Relaxed structures from a DFT study of AlMe3 adsorbed on amorphous HfO2 with 6.7 OH per nm²

They can include metastable forms and reference structures, such as a clean host or a free molecule. Learned potentials proposed many of the starting structures, and made any amorphous part.

A slab (AlC3H23Hf28O63), relaxed in r2SCAN+rVV10 with the first 49 atoms held:
118
Lattice="11.0452 0 0 -0.3012 10.8186 0 0 0 34" pbc="T T F"
H 3.936 6.808 5
O 4.146 7.473 5.655
H 0.503 1.544 6.021
H 2.618 3.776 6.006
O 1.034 0.885 6.479
O 1.971 3.436 6.627
H 6.892 8.544 6.691
O 1.544 9.102 6.869
O 9.528 8.735 7.066
Hf 3.057 7.979 7.209
H 4.377 10.627 7.22
O 2.018 6.307 7.3
O 4.565 9.685 7.311
O 6.901 8.257 7.61
Hf -0.088 9.996 7.559
O 10.165 4.413 7.75
Hf 2.333 1.742 7.914
O 4.261 1.958 7.916
Hf 1.026 4.792 7.981
H 6.879 6.044 7.958
O 9.872 0.572 8.287
O 6.962 5.309 8.578
O 7.571 2.533 8.751
Hf 8.725 8.243 8.782
O 1.72 0.124 8.932
Hf 5.617 9.168 9.042
O 1.548 3.061 9.13
Hf 8.717 4.309 9.109
O 3.958 7.954 9.117
Hf 5.618 2.347 9.356
O 9.403 6.454 9.389
O 10.53 9.066 9.431
O 5.564 0.263 9.567
Hf 8.797 1.012 9.78
O 7.66 9.826 9.836
O 0.983 5.385 9.872
O 5.046 4.194 9.951
O 6.887 7.56 9.973
O 9.74 2.813 10.215
Hf 6.206 5.764 10.69
O 1.466 8.172 10.661
Hf 0.733 10.249 10.7
Hf -0.152 6.857 10.828
Hf 0.517 3.438 10.92
O 7.726 4.499 10.956
O 4.279 2.079 11.061
O 6.846 1.814 11.203
Hf 3.387 7.977 11.179
O 5.192 9.052 11.168
O 9.969 0.183 11.262
O 1.004 1.496 11.36
O 4.177 6.137 11.354
Hf 5.15 0.305 11.646
O 10.283 5.046 11.603
O 2.785 10.188 11.571
Hf 4.036 3.945 11.803
O 9.412 8.111 11.811
Hf 7.381 8.695 11.751
O 2.061 4.083 12.147
O 6.776 6.886 12.457
O 6.699 10.467 12.491
Hf 7.445 3.165 12.594
O 5.794 4.361 12.602
O 0.44 9.915 12.735
O 0.409 6.857 12.925
Hf 10.762 1.067 12.996
O -0.053 3.152 13.187
O 8.834 1.764 13.305
O 3.009 8.101 13.257
O 4.465 0.089 13.555
O 3.842 2.761 13.635
Hf 10.266 5.145 13.59
O 8.297 4.726 13.843
Hf 10.151 8.623 13.755
Hf 2.253 10.09 13.762
O 7.903 8.745 13.878
O 6.48 1.924 14.009
H 5.631 5.107 13.97
O 1.532 1.221 14.09
Hf 1.891 3.322 14.066
Hf 7.84 0.188 14.156
O 3.239 5.193 14.277
Hf 7.497 6.667 14.361
Hf 1.919 6.818 14.388
O 9.571 10.531 14.386
O 9.524 6.845 14.617
O 0.789 4.984 14.837
Hf 4.742 1.557 14.947
O 5.777 5.56 14.863
O 0.983 8.633 14.865
O 6.443 0.132 15.724
O 3.094 10.8 15.701
O 2.878 3.115 15.987
Hf 4.181 4.965 16.057
O 2.893 6.7 16.247
H 5.902 10.124 16.16
O 5.351 3.159 16.282
H 6.299 3.326 16.3
O 7.122 7.369 16.252
H 2.765 0.065 16.422
H 7.816 7.834 16.723
H 2.429 2.906 16.812
H 2.866 7.263 17.03
H 6.089 6.582 17.073
O 5.366 5.972 17.422
H 2.181 4.655 17.874
H 3.401 3.5 18.518
C 3.075 4.544 18.498
H 3.897 8.52 18.451
Al 4.449 6.01 18.978
H 2.419 7.712 18.982
C 3.506 7.757 19.137
H 2.667 4.708 19.509
H 3.632 8.175 20.141
H 5.966 4.405 20.313
C 5.537 5.397 20.487
H 6.376 6.071 20.688
H 4.962 5.336 21.417

A slab (AlC3H23Hf28O63), relaxed in r2SCAN+rVV10 with the first 49 atoms held:
118
Lattice="11.0452 0 0 -0.3012 10.8186 0 0 0 34" pbc="T T F"
H 3.936 6.808 5
O 4.146 7.473 5.655
H 0.503 1.544 6.021
H 2.618 3.776 6.006
O 1.034 0.885 6.479
O 1.971 3.436 6.627
H 6.892 8.544 6.691
O 1.544 9.102 6.869
O 9.528 8.735 7.066
Hf 3.057 7.979 7.209
H 4.377 10.627 7.22
O 2.018 6.307 7.3
O 4.565 9.685 7.311
O 6.901 8.257 7.61
Hf -0.088 9.996 7.559
O 10.165 4.413 7.75
Hf 2.333 1.742 7.914
O 4.261 1.958 7.916
Hf 1.026 4.792 7.981
H 6.879 6.044 7.958
O 9.872 0.572 8.287
O 6.962 5.309 8.578
O 7.571 2.533 8.751
Hf 8.725 8.243 8.782
O 1.72 0.124 8.932
Hf 5.617 9.168 9.042
O 1.548 3.061 9.13
Hf 8.717 4.309 9.109
O 3.958 7.954 9.117
Hf 5.618 2.347 9.356
O 9.403 6.454 9.389
O 10.53 9.066 9.431
O 5.564 0.263 9.567
Hf 8.797 1.012 9.78
O 7.66 9.826 9.836
O 0.983 5.385 9.872
O 5.046 4.194 9.951
O 6.887 7.56 9.973
O 9.74 2.813 10.215
Hf 6.206 5.764 10.69
O 1.466 8.172 10.661
Hf 0.733 10.249 10.7
Hf -0.152 6.857 10.828
Hf 0.517 3.438 10.92
O 7.726 4.499 10.956
O 4.279 2.079 11.061
O 6.846 1.814 11.203
Hf 3.387 7.977 11.179
O 5.192 9.052 11.168
O 9.96 0.177 11.255
O 0.988 1.483 11.338
O 4.173 6.117 11.334
O 2.793 10.185 11.549
Hf 5.169 0.303 11.643
O 10.287 5.042 11.583
Hf 4.028 3.986 11.78
O 9.399 8.106 11.825
Hf 7.379 8.678 11.763
O 2.079 3.924 12.156
O 6.765 6.863 12.462
O 6.709 10.446 12.51
Hf 7.474 3.128 12.595
O 5.787 4.285 12.587
O 0.446 9.906 12.726
O 0.406 6.862 12.903
Hf 10.774 1.066 12.978
O -0.077 3.156 13.198
O 3.01 8.122 13.247
O 8.847 1.739 13.301
O 4.443 0.117 13.532
Hf 10.249 5.146 13.567
O 8.288 4.719 13.807
H 5.73 4.982 13.838
Hf 10.161 8.61 13.776
Hf 2.247 10.095 13.755
O 7.877 8.712 13.932
O 6.507 1.871 13.992
O 3.196 5.252 14.032
O 1.551 1.235 14.065
O 3.885 2.885 14.132
Hf 1.858 3.326 14.138
Hf 7.888 0.146 14.177
O 9.598 10.515 14.338
Hf 7.499 6.633 14.375
Hf 1.912 6.816 14.367
O 9.518 6.826 14.605
O 0.753 5.034 14.815
O 5.82 5.424 14.763
O 0.982 8.636 14.859
Hf 4.887 1.394 15.039
O 3.095 10.748 15.693
O 6.533 0.115 15.77
Hf 4.184 4.762 15.789
O 2.41 3.581 16.208
O 2.924 6.507 16.199
O 7.08 7.05 16.36
H 6.166 10.241 16.448
O 5.074 2.908 16.493
H 2.514 10.801 16.457
H 1.713 4.096 16.632
H 6.408 6.408 16.71
H 9.656 8.954 16.827
H 8.614 10.371 16.797
H 3.039 7.091 16.952
H 4.844 8.954 17.139
H 5.605 3.034 17.283
O 5.122 5.461 17.43
C 8.829 9.452 17.351
Al 7.356 8.203 17.811
C 5.496 8.981 18.024
H 4.905 6.073 18.135
H 9.259 9.792 18.302
H 5.425 9.994 18.441
H 5.002 8.348 18.775
H 8.791 6.549 19.193
C 7.811 7.021 19.324
H 7.094 6.205 19.474
H 7.856 7.57 20.271

A slab (AlC3H23Hf28O63), relaxed in r2SCAN+rVV10 with the first 49 atoms held:
118
Lattice="11.0452 0 0 -0.3012 10.8186 0 0 0 34" pbc="T T F"
H 3.936 6.808 5
O 4.146 7.473 5.655
H 0.503 1.544 6.021
H 2.618 3.776 6.006
O 1.034 0.885 6.479
O 1.971 3.436 6.627
H 6.892 8.544 6.691
O 1.544 9.102 6.869
O 9.528 8.735 7.066
Hf 3.057 7.979 7.209
H 4.377 10.627 7.22
O 2.018 6.307 7.3
O 4.565 9.685 7.311
O 6.901 8.257 7.61
Hf -0.088 9.996 7.559
O 10.165 4.413 7.75
Hf 2.333 1.742 7.914
O 4.261 1.958 7.916
Hf 1.026 4.792 7.981
H 6.879 6.044 7.958
O 9.872 0.572 8.287
O 6.962 5.309 8.578
O 7.571 2.533 8.751
Hf 8.725 8.243 8.782
O 1.72 0.124 8.932
Hf 5.617 9.168 9.042
O 1.548 3.061 9.13
Hf 8.717 4.309 9.109
O 3.958 7.954 9.117
Hf 5.618 2.347 9.356
O 9.403 6.454 9.389
O 10.53 9.066 9.431
O 5.564 0.263 9.567
Hf 8.797 1.012 9.78
O 7.66 9.826 9.836
O 0.983 5.385 9.872
O 5.046 4.194 9.951
O 6.887 7.56 9.973
O 9.74 2.813 10.215
Hf 6.206 5.764 10.69
O 1.466 8.172 10.661
Hf 0.733 10.249 10.7
Hf -0.152 6.857 10.828
Hf 0.517 3.438 10.92
O 7.726 4.499 10.956
O 4.279 2.079 11.061
O 6.846 1.814 11.203
Hf 3.387 7.977 11.179
O 5.192 9.052 11.168
O 9.938 0.157 11.276
O 0.971 1.475 11.33
O 4.18 6.114 11.335
O 2.776 10.166 11.537
Hf 5.177 0.304 11.642
O 10.298 5.04 11.592
Hf 4.03 3.996 11.777
O 9.404 8.082 11.786
Hf 7.391 8.736 11.754
O 2.086 3.882 12.155
O 6.744 6.916 12.476
O 6.672 10.462 12.549
Hf 7.479 3.105 12.62
O 5.785 4.248 12.602
O 0.419 9.907 12.731
O 0.371 6.877 12.928
Hf 10.791 1.072 12.97
O -0.084 3.149 13.202
O 3.002 8.107 13.241
O 8.856 1.682 13.273
O 4.382 0.17 13.496
Hf 10.209 5.14 13.576
Hf 2.235 10.076 13.747
O 8.273 4.674 13.796
Hf 10.165 8.545 13.751
O 8.011 8.826 13.843
H 5.818 4.817 13.93
O 1.559 1.235 14.048
O 3.209 5.216 14.014
O 6.524 1.854 14.068
Hf 7.901 0.154 14.243
Hf 1.858 3.326 14.151
O 3.887 2.868 14.254
Hf 7.384 6.682 14.361
Hf 1.928 6.793 14.384
O 9.736 10.536 14.539
O 9.424 6.813 14.609
O 0.739 5.04 14.804
O 5.902 5.263 14.85
O 0.975 8.607 14.861
Hf 4.88 1.308 15.072
O 6.076 10.62 15.629
O 3.074 10.68 15.678
Hf 4.185 4.673 15.801
O 6.426 7.708 15.788
H 5.966 9.67 15.844
H 7.911 1.92 15.934
O 2.36 3.575 16.226
O 2.938 6.45 16.177
H 9.502 2.428 16.353
H 5.871 7.208 16.406
H 2.442 10.788 16.401
Al 9.784 10.808 16.398
C 8.812 1.579 16.457
O 5.04 2.802 16.579
H 1.684 4.108 16.66
H 1.319 1.299 16.785
H 8.13 8.774 16.894
H 3.12 6.908 17.002
H 9.82 8.301 17.025
C 9.12 9.13 17.185
C 0.707 0.545 17.284
H 5.494 2.8 17.423
H 8.507 1.547 17.511
O 4.915 5.551 17.464
H 1.004 10.466 17.487
H 5.674 5.256 17.97
H 0.453 0.954 18.27
H 9.091 9.286 18.272

A slab (AlC3H23Hf28O63), relaxed in r2SCAN+rVV10 with the first 49 atoms held:
118
Lattice="11.0452 0 0 -0.3012 10.8186 0 0 0 34" pbc="T T F"
H 3.936 6.808 5
O 4.146 7.473 5.655
H 0.503 1.544 6.021
H 2.618 3.776 6.006
O 1.034 0.885 6.479
O 1.971 3.436 6.627
H 6.892 8.544 6.691
O 1.544 9.102 6.869
O 9.528 8.735 7.066
Hf 3.057 7.979 7.209
H 4.377 10.627 7.22
O 2.018 6.307 7.3
O 4.565 9.685 7.311
O 6.901 8.257 7.61
Hf -0.088 9.996 7.559
O 10.165 4.413 7.75
Hf 2.333 1.742 7.914
O 4.261 1.958 7.916
Hf 1.026 4.792 7.981
H 6.879 6.044 7.958
O 9.872 0.572 8.287
O 6.962 5.309 8.578
O 7.571 2.533 8.751
Hf 8.725 8.243 8.782
O 1.72 0.124 8.932
Hf 5.617 9.168 9.042
O 1.548 3.061 9.13
Hf 8.717 4.309 9.109
O 3.958 7.954 9.117
Hf 5.618 2.347 9.356
O 9.403 6.454 9.389
O 10.53 9.066 9.431
O 5.564 0.263 9.567
Hf 8.797 1.012 9.78
O 7.66 9.826 9.836
O 0.983 5.385 9.872
O 5.046 4.194 9.951
O 6.887 7.56 9.973
O 9.74 2.813 10.215
Hf 6.206 5.764 10.69
O 1.466 8.172 10.661
Hf 0.733 10.249 10.7
Hf -0.152 6.857 10.828
Hf 0.517 3.438 10.92
O 7.726 4.499 10.956
O 4.279 2.079 11.061
O 6.846 1.814 11.203
Hf 3.387 7.977 11.179
O 5.192 9.052 11.168
O 9.954 0.172 11.259
O 0.98 1.477 11.334
O 4.171 6.115 11.326
Hf 5.164 0.303 11.644
O 10.292 5.038 11.586
O 2.796 10.181 11.551
Hf 4.02 4.004 11.76
O 9.4 8.099 11.821
Hf 7.383 8.685 11.758
O 2.084 3.873 12.159
O 6.753 6.866 12.462
O 6.702 10.448 12.508
Hf 7.471 3.12 12.603
O 5.773 4.26 12.585
O 0.447 9.901 12.727
O 0.402 6.86 12.91
Hf 10.78 1.064 12.981
O -0.078 3.154 13.216
O 3.02 8.112 13.243
O 8.85 1.733 13.294
O 4.437 0.135 13.537
Hf 10.243 5.146 13.571
O 8.281 4.714 13.801
H 5.737 4.947 13.84
Hf 10.165 8.6 13.78
Hf 2.247 10.088 13.759
O 7.89 8.722 13.909
O 6.513 1.862 14.013
O 3.195 5.211 13.997
O 1.564 1.229 14.061
Hf 7.9 0.137 14.17
Hf 1.857 3.327 14.159
O 3.896 2.883 14.275
O 9.609 10.514 14.345
Hf 7.473 6.641 14.365
Hf 1.932 6.802 14.372
O 9.492 6.82 14.611
O 0.752 5.04 14.817
O 5.831 5.384 14.765
O 0.991 8.623 14.854
Hf 4.911 1.35 15.078
O 3.112 10.702 15.702
O 6.584 0.093 15.792
Hf 4.191 4.688 15.777
O 2.375 3.589 16.236
O 2.971 6.468 16.16
O 6.893 7.222 16.266
H 6.233 10.231 16.486
H 2.546 10.717 16.48
O 5.081 2.855 16.57
H 6.155 6.65 16.608
H 1.701 4.13 16.663
H 9.783 8.648 16.791
H 8.884 10.162 16.794
H 3.179 6.94 16.971
C 9.027 9.224 17.341
H 5.628 2.876 17.358
O 5.02 5.585 17.399
H 4.953 9.222 17.506
Al 7.416 8.166 17.804
H 5.627 5.263 18.069
C 5.758 9.225 18.256
H 9.517 9.513 18.28
H 5.905 10.264 18.572
H 8.323 5.888 18.688
C 7.76 6.724 19.123
H 5.325 8.716 19.126
H 6.843 6.309 19.56
H 8.354 7.075 19.974

A slab (H14Hf28O63), relaxed in r2SCAN+rVV10 with the first 49 atoms held:
105
Lattice="11.0452 0 0 -0.3012 10.8186 0 0 0 30" pbc="T T F"
H 3.936 6.808 5
O 4.146 7.473 5.655
H 0.503 1.544 6.021
H 2.618 3.776 6.006
O 1.034 0.885 6.479
O 1.971 3.436 6.627
H 6.892 8.544 6.691
O 1.544 9.102 6.869
O 9.528 8.735 7.066
Hf 3.057 7.979 7.209
H 4.377 10.627 7.22
O 2.018 6.307 7.3
O 4.565 9.685 7.311
O 6.901 8.257 7.61
Hf -0.088 9.996 7.559
O 10.165 4.413 7.75
Hf 2.333 1.742 7.914
O 4.261 1.958 7.916
Hf 1.026 4.792 7.981
H 6.879 6.044 7.958
O 9.872 0.572 8.287
O 6.962 5.309 8.578
O 7.571 2.533 8.751
Hf 8.725 8.243 8.782
O 1.72 0.124 8.932
Hf 5.617 9.168 9.042
O 1.548 3.061 9.13
Hf 8.717 4.309 9.109
O 3.958 7.954 9.117
Hf 5.618 2.347 9.356
O 9.403 6.454 9.389
O 10.53 9.066 9.431
O 5.564 0.263 9.567
Hf 8.797 1.012 9.78
O 7.66 9.826 9.836
O 0.983 5.385 9.872
O 5.046 4.194 9.951
O 6.887 7.56 9.973
O 9.74 2.813 10.215
Hf 6.206 5.764 10.69
O 1.466 8.172 10.661
Hf 0.733 10.249 10.7
Hf -0.152 6.857 10.828
Hf 0.517 3.438 10.92
O 7.726 4.499 10.956
O 4.279 2.079 11.061
O 6.846 1.814 11.203
Hf 3.387 7.977 11.179
O 5.192 9.052 11.168
O 9.968 0.174 11.258
O 0.994 1.487 11.347
O 4.176 6.12 11.338
Hf 5.156 0.298 11.633
O 10.287 5.042 11.592
O 2.791 10.189 11.552
Hf 4.034 3.976 11.801
O 9.408 8.103 11.805
Hf 7.382 8.685 11.751
O 2.075 3.96 12.149
O 6.759 6.88 12.464
O 6.707 10.46 12.48
Hf 7.483 3.144 12.59
O 5.799 4.294 12.593
O 0.448 9.914 12.729
O 0.399 6.869 12.912
Hf 10.788 1.069 12.989
O -0.063 3.159 13.208
O 3.01 8.121 13.247
O 8.86 1.74 13.268
O 4.47 0.079 13.537
Hf 10.245 5.151 13.576
O 8.294 4.713 13.823
Hf 10.16 8.611 13.753
Hf 2.251 10.089 13.761
H 5.723 4.994 13.873
O 7.914 8.749 13.877
O 6.549 1.886 14.04
O 3.882 2.828 14.002
Hf 7.895 0.153 14.134
O 1.556 1.233 14.08
Hf 1.875 3.337 14.126
O 3.215 5.25 14.059
Hf 7.475 6.66 14.384
Hf 1.917 6.809 14.372
O 9.608 10.524 14.388
O 9.505 6.843 14.619
O 0.756 5.034 14.821
O 5.826 5.435 14.791
O 0.986 8.643 14.857
Hf 4.878 1.416 14.996
O 6.521 0.003 15.724
O 3.102 10.766 15.702
Hf 4.201 4.82 15.869
H 6.012 9.953 16.09
O 2.444 3.561 16.196
O 2.862 6.508 16.227
O 6.976 7.346 16.226
H 2.773 0.094 16.414
O 5.051 2.908 16.485
H 1.734 4.072 16.605
H 7.629 7.862 16.704
H 3.025 7.036 17.011
H 5.673 3.034 17.206
H 5.762 6.263 17.306
O 5.086 5.577 17.444
